Relaxed structures from a DFT study of these cases:
- Ti (P63/mmc)
- pseudomorphic Ti on Re(0001)

They can include metastable forms and reference structures, such as a clean host or a free molecule. Learned potentials proposed many of the starting structures, and made any amorphous part.

Whole layers (Re8Ti, net moment 1.7 μB), relaxed in r2SCAN+rVV10 with the first 2 atoms held:
9
Lattice="2.7515 0 0 1.3758 2.3829 0 0 0 37.6" pbc="T T F"
Re 0 0 2
Re 2.752 1.589 4.226
Re 2.751 0.001 6.49
Re 2.751 1.589 8.67
Re 2.751 0.001 10.948
Re 2.751 1.588 13.125
Re 2.751 0 15.413
Re 2.75 1.59 17.558
Ti 2.748 0.004 19.88

Whole layers (Re8Ti, net moment 1.4 μB), relaxed in r2SCAN+rVV10 with the first 2 atoms held:
9
Lattice="2.7515 0 0 1.3758 2.3829 0 0 0 37.6" pbc="T T F"
Re 0 0 2
Re 2.752 1.589 4.226
Re 2.752 0.004 6.491
Re 2.752 1.594 8.672
Re 2.752 0.01 10.95
Re 2.752 1.596 13.128
Re 2.752 0.013 15.411
Re 2.752 1.577 17.572
Ti 1.376 0.523 19.881

Whole layers (Re8Ti, net moment 0.8 μB), relaxed in r2SCAN+rVV10 with the first 2 atoms held:
9
Lattice="2.7515 0 0 1.3758 2.3829 0 0 0 37.6" pbc="T T F"
Re 0 0 2
Re 2.752 1.589 4.226
Re 2.751 0 6.484
Re 2.749 1.59 8.678
Re 2.746 0.004 10.937
Re 2.744 1.594 13.135
Re 1.38 2.381 15.389
Re 2.769 1.578 17.573
Ti 2.062 0.396 19.813

Whole layers (Re8Ti), relaxed in PBEsol with the first 2 atoms held:
9
Lattice="2.7509 0 0 1.3755 2.3824 0 0 0 37.5917" pbc="T T F"
Re 0 0 2
Re 2.751 1.588 4.225
Re 0.001 0 6.472
Re 2.75 1.589 8.67
Re 2.748 0.003 10.913
Re 2.747 1.592 13.116
Re 1.383 2.38 15.35
Re 2.773 1.578 17.541
Ti 2.081 0.39 19.75

Whole layers (Re8Ti), relaxed in rev-vdW-DF2 with the first 2 atoms held:
9
Lattice="2.7676 0 0 1.3838 2.3968 0 0 0 37.82" pbc="T T F"
Re 0 0 2.012
Re 2.768 1.598 4.251
Re 0 0 6.512
Re 2.766 1.599 8.718
Re 2.765 0.003 10.976
Re 2.764 1.601 13.189
Re 1.394 2.393 15.436
Re 2.791 1.587 17.638
Ti 2.094 0.392 19.861

Whole layers (Re8Ti, net moment 0.3 μB), relaxed in RPBE with the first 2 atoms held:
9
Lattice="2.7849 0 0 1.3924 2.4118 0 0 0 38.0565" pbc="T T F"
Re 0 0 2.024
Re 2.785 1.608 4.278
Re 0 0 6.555
Re 2.783 1.609 8.778
Re 2.78 0.003 11.055
Re 2.779 1.612 13.283
Re 1.398 2.409 15.553
Re 2.804 1.598 17.767
Ti 2.097 0.398 20.027

Whole layers (Re8Ti2, net moment 0.9 μB), relaxed in r2SCAN+rVV10 with the first 2 atoms held:
10
Lattice="2.7515 0 0 1.3758 2.3829 0 0 0 37.6" pbc="T T F"
Re 0 0 2
Re 2.752 1.589 4.226
Re 2.752 0.003 6.492
Re 2.752 1.592 8.67
Re 2.752 0.006 10.951
Re 2.752 1.593 13.123
Re 2.752 0.004 15.413
Re 2.752 1.574 17.564
Ti 1.376 0.618 19.909
Ti 1.376 2.196 22.19

Whole layers (Re8Ti2, net moment 1 μB), relaxed in r2SCAN+rVV10 with the first 2 atoms held:
10
Lattice="2.7515 0 0 1.3758 2.3829 0 0 0 37.6" pbc="T T F"
Re 0 0 2
Re 2.752 1.589 4.226
Re 2.751 0.001 6.488
Re 2.747 1.591 8.674
Re 2.742 0.005 10.944
Re 2.745 1.592 13.129
Re 2.749 0 15.4
Re 2.773 1.575 17.566
Ti 2.022 0.419 19.879
Ti 3.363 1.235 22.203

Whole layers (Re8Ti2, net moment 0.1 μB), relaxed in PBEsol with the first 2 atoms held:
10
Lattice="2.7509 0 0 1.3755 2.3824 0 0 0 37.5917" pbc="T T F"
Re 0 0 2
Re 2.751 1.588 4.225
Re 2.751 0.001 6.478
Re 2.748 1.591 8.664
Re 2.742 0.006 10.922
Re 2.746 1.592 13.108
Re 2.748 0.003 15.366
Re 2.772 1.577 17.531
Ti 2.041 0.411 19.829
Ti 3.363 1.237 22.117

Whole layers (Re8Ti2), relaxed in rev-vdW-DF2 with the first 2 atoms held:
10
Lattice="2.7676 0 0 1.3838 2.3968 0 0 0 37.82" pbc="T T F"
Re 0 0 2.012
Re 2.768 1.598 4.251
Re 2.767 0 6.517
Re 2.764 1.6 8.712
Re 2.759 0.005 10.985
Re 2.763 1.6 13.18
Re 2.765 0.001 15.452
Re 2.789 1.585 17.628
Ti 2.053 0.412 19.938
Ti 3.389 1.238 22.236

Whole layers (Re8Ti2, net moment 0.6 μB), relaxed in RPBE with the first 2 atoms held:
10
Lattice="2.7849 0 0 1.3924 2.4118 0 0 0 38.0565" pbc="T T F"
Re 0 0 2.024
Re 2.785 1.608 4.278
Re 2.785 0 6.56
Re 2.781 1.61 8.773
Re 2.776 0.005 11.064
Re 2.779 1.611 13.276
Re 2.782 0.002 15.568
Re 2.805 1.596 17.76
Ti 2.066 0.415 20.1
Ti 3.416 1.244 22.469

Whole layers (Re8Ti3, net moment 1.2 μB), relaxed in r2SCAN+rVV10 with the first 2 atoms held:
11
Lattice="2.7515 0 0 1.3758 2.3829 0 0 0 37.6" pbc="T T F"
Re 0 0 2
Re 2.752 1.589 4.226
Re 0.002 0.001 6.486
Re 2.749 1.593 8.675
Re 2.747 0.008 10.94
Re 2.747 1.598 13.132
Re 2.749 0.011 15.395
Re 2.774 1.586 17.569
Ti 2.05 0.413 19.866
Ti 3.35 1.252 22.317
Ti 1.985 2.039 24.673

Whole layers (Re8Ti3, net moment 1.2 μB), relaxed in r2SCAN+rVV10 with the first 2 atoms held:
11
Lattice="2.7515 0 0 1.3758 2.3829 0 0 0 37.6" pbc="T T F"
Re 0 0 2
Re 2.752 1.589 4.226
Re 2.751 0.001 6.486
Re 2.746 1.591 8.676
Re 2.743 0.004 10.941
Re 2.742 1.592 13.133
Re 2.745 0.003 15.396
Re 2.766 1.579 17.569
Ti 2.048 0.408 19.867
Ti 3.339 1.255 22.329
Ti 1.987 0.445 24.68

Whole layers (Re8Ti3), relaxed in PBEsol with the first 2 atoms held:
11
Lattice="2.7509 0 0 1.3755 2.3824 0 0 0 37.5917" pbc="T T F"
Re 0 0 2
Re 2.751 1.588 4.225
Re 0 0 6.476
Re 2.748 1.59 8.666
Re 2.745 0.003 10.92
Re 2.746 1.591 13.111
Re 2.748 0.002 15.364
Re 2.766 1.58 17.533
Ti 2.058 0.4 19.819
Ti 3.273 1.287 22.272
Ti 1.951 0.462 24.556

Whole layers (Re8Ti3), relaxed in rev-vdW-DF2 with the first 2 atoms held:
11
Lattice="2.7676 0 0 1.3838 2.3968 0 0 0 37.82" pbc="T T F"
Re 0 0 2.012
Re 2.768 1.598 4.251
Re 2.767 0 6.516
Re 2.764 1.6 8.714
Re 2.762 0.004 10.983
Re 2.763 1.601 13.182
Re 2.765 0.002 15.45
Re 2.781 1.59 17.63
Ti 2.069 0.404 19.93
Ti 3.312 1.284 22.389
Ti 1.976 0.457 24.687

Whole layers (Re8Ti3, net moment 0.7 μB), relaxed in RPBE with the first 2 atoms held:
11
Lattice="2.7849 0 0 1.3924 2.4118 0 0 0 38.0565" pbc="T T F"
Re 0 0 2.024
Re 2.785 1.608 4.278
Re 0 0 6.559
Re 2.781 1.609 8.774
Re 2.778 0.003 11.062
Re 2.779 1.61 13.279
Re 4.176 2.411 15.566
Re 2.801 1.598 17.762
Ti 2.082 0.405 20.094
Ti 3.378 1.264 22.603
Ti 2.02 0.441 25.002

Whole layers (Re8Ti), relaxed in r2SCAN+rVV10 with the first 2 atoms held:
9
Lattice="2.7515 0 0 1.3758 2.3829 0 0 0 37.6" pbc="T T F"
Re 0 0 2
Re 2.752 1.589 4.226
Re 1.382 2.379 6.473
Re 2.766 1.581 8.692
Re 1.386 2.377 10.915
Re 2.765 1.581 13.163
Re 2.72 0.018 15.344
Ti 0.737 1.163 17.633
Re 1.429 2.352 19.76

Whole layers (Re8Ti), relaxed in r2SCAN+rVV10 with the first 2 atoms held:
9
Lattice="2.7515 0 0 1.3758 2.3829 0 0 0 37.6" pbc="T T F"
Re 0 0 2
Re 2.752 1.589 4.226
Re 2.752 0.006 6.473
Re 2.752 1.602 8.691
Re 2.752 0.011 10.916
Re 2.752 1.601 13.163
Re 1.376 2.342 15.344
Ti 1.376 0.05 17.633
Re 2.751 0.062 19.76

Whole layers (Re8Ti), relaxed in PBEsol with the first 2 atoms held:
9
Lattice="2.7509 0 0 1.3755 2.3824 0 0 0 37.5917" pbc="T T F"
Re 0 0 2
Re 2.751 1.588 4.225
Re 1.378 2.381 6.466
Re 2.757 1.585 8.679
Re 0 0 10.899
Re 2.753 1.587 13.137
Re 2.714 0.021 15.315
Ti 0.712 1.177 17.593
Re 1.403 2.367 19.708

Whole layers (Re8Ti), relaxed in rev-vdW-DF2 with the first 2 atoms held:
9
Lattice="2.7676 0 0 1.3838 2.3968 0 0 0 37.82" pbc="T T F"
Re 0 0 2.012
Re 2.768 1.598 4.251
Re 1.388 2.395 6.504
Re 2.777 1.593 8.728
Re 1.388 2.395 10.96
Re 2.774 1.594 13.21
Re 2.737 0.019 15.4
Ti 0.736 1.175 17.689
Re 1.433 2.372 19.814

Whole layers (Re8Ti), relaxed in RPBE with the first 2 atoms held:
9
Lattice="2.7849 0 0 1.3924 2.4118 0 0 0 38.0565" pbc="T T F"
Re 0 0 2.024
Re 2.785 1.608 4.278
Re 1.396 2.41 6.546
Re 2.793 1.603 8.788
Re 1.396 2.41 11.035
Re 2.789 1.606 13.307
Re 2.75 0.021 15.51
Ti 0.732 1.186 17.835
Re 1.43 2.39 19.986
